Relaxed surfaces of In5AsP4 (I-4)

Miller indices refer to the conventional cell with roughly a = 9.4 Å, c = 5.9 Å. A slab's termination, or an adsorbate's site, needn't be the most stable one. Unless it was free, the lattice is the bulk crystal's, which may come from another functional.

A (210) slab (5 As, 25 In and 20 P atoms), relaxed in r2SCAN+rVV10:
50
Lattice="5.9246 0 0 0 20.9421 0 0 0 22.7969" pbc="T T F"
As 2.874 6.287 6.897
P 2.89 2.108 6.999
P 2.899 10.485 7.017
P 2.915 14.663 6.984
P 2.884 18.812 6.984
In 4.179 4.165 7.64
In 4.169 8.412 7.646
In 4.149 16.749 7.65
In 4.086 20.927 7.605
In 4.13 12.572 7.664
In 1.651 2.143 9.247
In 1.602 6.291 9.235
In 1.616 10.472 9.24
In 1.582 14.652 9.178
In 1.651 18.798 9.235
As 0.134 -0.001 9.292
P 0.132 4.198 9.323
P 0.13 8.387 9.319
P 0.13 12.553 9.293
P 0.129 16.748 9.304
In 4.52 0.005 11.424
P 3.048 2.109 11.419
In 4.559 4.188 11.398
P 3.048 6.268 11.378
In 4.52 8.372 11.373
P 3.052 10.476 11.391
In 4.592 12.533 11.392
As 3.034 14.659 11.398
In 4.592 16.786 11.405
P 3.052 18.843 11.406
P 0.132 4.179 13.474
In 1.651 6.234 13.55
As 0.134 8.378 13.505
P 0.129 12.571 13.493
P 0.13 16.766 13.503
P 0.13 20.932 13.478
In 1.602 2.086 13.562
In 1.651 10.521 13.562
In 1.582 14.667 13.619
In 1.616 18.847 13.557
In 4.149 12.57 15.147
In 4.13 16.747 15.132
In 4.179 4.212 15.157
In 4.086 8.392 15.192
In 4.169 20.907 15.151
P 2.89 6.269 15.797
P 2.884 10.507 15.813
P 2.915 14.656 15.813
P 2.899 18.834 15.779
As 2.874 2.09 15.9

A (132) slab (5 As, 25 In and 20 P atoms), relaxed in r2SCAN+rVV10 with the first 10 atoms held:
50
Lattice="7.2548 0 0 -2.4166 17.1004 0 0 0 22.8157" pbc="T T F"
P 6.037 3.432 11.405
In 1.184 4.284 11.359
P 1.199 6.835 11.419
In 3.621 7.639 11.401
As 3.629 10.261 11.409
In -1.156 11.137 11.419
P -1.197 13.685 11.399
In 1.211 14.536 11.409
P 1.221 17.089 11.414
In 6.027 0.881 11.457
As 1.06 6.958 6.922
P 3.47 0.091 7.007
P 5.893 3.526 7.009
P 3.531 10.352 6.995
P -1.321 13.749 7.02
In 5.683 1.101 7.614
In 0.881 4.466 7.64
In 3.349 7.937 7.667
In -1.517 11.333 7.675
In 0.882 14.773 7.673
In 4.863 4.259 9.245
In 2.431 11.106 9.188
In 4.861 14.457 9.239
In 2.496 0.852 9.258
P 2.45 3.41 9.309
P 4.878 6.816 9.333
In 0.037 7.679 9.272
P 0.034 10.239 9.332
P 2.433 13.658 9.323
As -2.393 17.08 9.323
As 2.449 3.398 13.492
P 4.868 6.828 13.492
P 0.032 10.244 13.503
P 2.447 13.664 13.481
In 4.865 14.508 13.546
P -2.396 17.071 13.504
In 2.448 0.774 13.571
In 4.919 4.277 13.577
In 0.024 7.686 13.564
In 2.432 11.11 13.629
In 3.294 7.917 15.138
In 5.736 1.092 15.157
In 0.86 4.534 15.198
In -1.542 11.302 15.164
In 0.931 14.77 15.164
P 3.522 0.09 15.801
P 5.91 3.513 15.817
P 1.066 6.963 15.797
P 3.498 10.325 15.827
As -1.364 13.79 15.896

A (110) slab (4 As, 20 In and 16 P atoms), relaxed in r2SCAN+rVV10:
40
Lattice="5.9246 0 0 0 13.245 0 0 0 27.585" pbc="T T F"
In 4.754 9.694 7.171
As 0.732 12.492 7.467
P 5.807 3.859 8.288
In 1.182 1.686 8.448
P 2.463 11.114 8.357
In 4.476 12.517 9.286
In 1.064 5.753 9.476
P 5.839 8.036 9.511
P 3.12 1.322 10.004
In 1.433 9.949 10.413
In 4.508 3.382 10.464
P 2.988 5.348 11.082
P 5.89 11.853 11.3
In 4.432 7.424 11.569
In 1.49 0.584 11.887
P 0.072 2.655 12.448
P 2.96 9.335 12.369
In 1.598 4.591 13.127
In 4.439 11.227 13.258
As 5.91 6.62 13.61
As 2.948 0.003 13.975
In 1.477 8.64 14.327
In 4.56 2.032 14.458
P 3.035 3.968 15.137
P 5.922 10.532 15.216
In 4.452 6.039 15.698
In 1.47 12.444 16.016
P 2.927 8.015 16.285
P 0.026 1.274 16.503
In 1.546 3.241 17.121
In 4.395 9.918 17.172
P 0.157 5.3 17.581
In 4.026 0.869 18.109
P 2.877 11.831 18.073
In 1.513 7.351 18.299
In 4.144 4.937 19.137
P 5.425 8.753 19.228
P 2.845 2.764 19.297
As 3.695 7.375 20.118
In 1.792 10.173 20.414

A (100) slab (3 As, 15 In and 12 P atoms), relaxed in r2SCAN+rVV10:
30
Lattice="5.9246 0 0 0 9.3656 0 0 0 29.2557" pbc="T T F"
P 2.747 8.305 8.006
In 4.447 0.593 8.32
P 0.243 2.112 8.976
In 4.058 6.673 9.469
As 2.776 4.472 9.669
In 1.462 0.082 10.017
In 4.524 2.902 10.869
P 0.052 7.484 10.904
P 3.053 0.966 11.818
In 1.548 5.537 11.763
P 0.046 3.751 12.779
In 4.453 8.412 12.763
In 1.584 1.929 13.676
P 2.992 6.52 13.657
As 0.084 0 14.628
In 4.486 4.683 14.628
P 2.992 2.846 15.599
In 1.584 7.437 15.579
In 4.453 0.954 16.493
P 0.046 5.615 16.476
P 3.053 8.399 17.437
In 1.548 3.829 17.493
P 0.052 1.882 18.352
In 4.524 6.464 18.387
In 1.462 9.284 19.239
As 2.776 4.894 19.586
In 4.058 2.693 19.786
P 0.243 7.254 20.28
In 4.447 8.773 20.935
P 2.747 1.061 21.25
